Computed properties of IrCuS4 (Cmmm)

IrCuS4 was derived from IrCuO4 (Cmmm; itself a constructed crystal) by replacing O by S.

Method
The geometry is from r2SCAN (our DFT code, 500 eV cutoff) under symmetry constraints. Values from the hybrid HSE06 (our DFT code), PBEsol (our DFT code) and the machine-learned potential SevenNet-l3i5 follow a separate relaxation.

Computing times, on virtual CPUs of a shared AMD EPYC server
Method | k-points | One run
r2SCAN (our DFT code) | 9×9×12 | 64 s on 1 CPU
r2SCAN (VASP) | 9×9×12 | not given
PBEsol (our DFT code) | 9×9×12 | 55 s on 1 CPU
r2SCAN+rVV10 (our DFT code) | 9×9×12 | 51 s on 1 CPU
HSE06 (our DFT code) | 7×7×10 | 44 s on 6 CPUs
SevenNet-l3i5 | n/a | under 1 s on 1 CPU
PBEsol+DMFT (w2dynamics) | 10×6×6 | not given
One run is the wall time to compute the 6-atom cell from scratch, at fixed geometry with those k-points, plus any analysis of its bands, orbitals and charges, which differs between methods. DMFT's k-points and times are for primitive cells, which can have fewer atoms, and one run covers its bands and all the iterations of its loop.

A machine-learned potential finds that this structure, once disturbed, distorts and gains at least 237 meV per atom. The formation energy's elemental references include the S8 molecule. HSE06 tends to make a metal's bands too wide and its moments too large, so a GGA is often nearer to measurement. The density of states is a broadened average over interpolated bands, and can be 20% or more from the value at the Fermi level itself.

Structure
data_IrCuS4
_symmetry_space_group_name_H-M 'Cmmm'
_symmetry_Int_Tables_number 65
_cell_length_a 7.512
_cell_length_b 7.947
_cell_length_c 3.596
_cell_angle_alpha 90
_cell_angle_beta 90
_cell_angle_gamma 90
loop_
_atom_site_label
_atom_site_fract_x
_atom_site_fract_y
_atom_site_fract_z
S1 0.1901 0 0.5
S2 0 0.311 0
Cu1 0 0 0
Ir1 0 0.5 0.5

Properties
Property | r2SCAN | HSE06 | PBEsol | SevenNet-l3i5
Formation energy (eV/atom) | −0.047 | 0.126 | −0.047 | −0.012
Volume per atom (Å³) | 17.89 | 18.89 | 17.29 | 17.71
Density of states at E_F (states/eV per atom) | 0.91 | 0.60 | 0.87 | n/a
Highest phonon at Γ (cm⁻¹) | n/a | n/a | 421 | 471

It has no band gap in r2SCAN. It has none in HSE06 either. Local-orbital vdW-DF in the program SIESTA disagrees on the density of states at E_F, giving 1.15 states/eV per atom. The hybrid HISS in our DFT code has no result, as it relaxes the crystal to another structure. Dynamical mean-field theory (PBEsol+DMFT in w2dynamics; U = 9.4 eV and J = 0.98 eV on Cu d; a static U of 3 eV on S p) describes the paramagnet at 600 K. Such results depend on U and J, and some true Mott insulators stay metals. The paramagnet is a Fermi liquid. It has a mass enhancement of 1.0 and no large unscreened d moment.

Stability
At 0 K, PBEsol finds it unstable, with imaginary vibration at the zone centre (down to 116i cm⁻¹).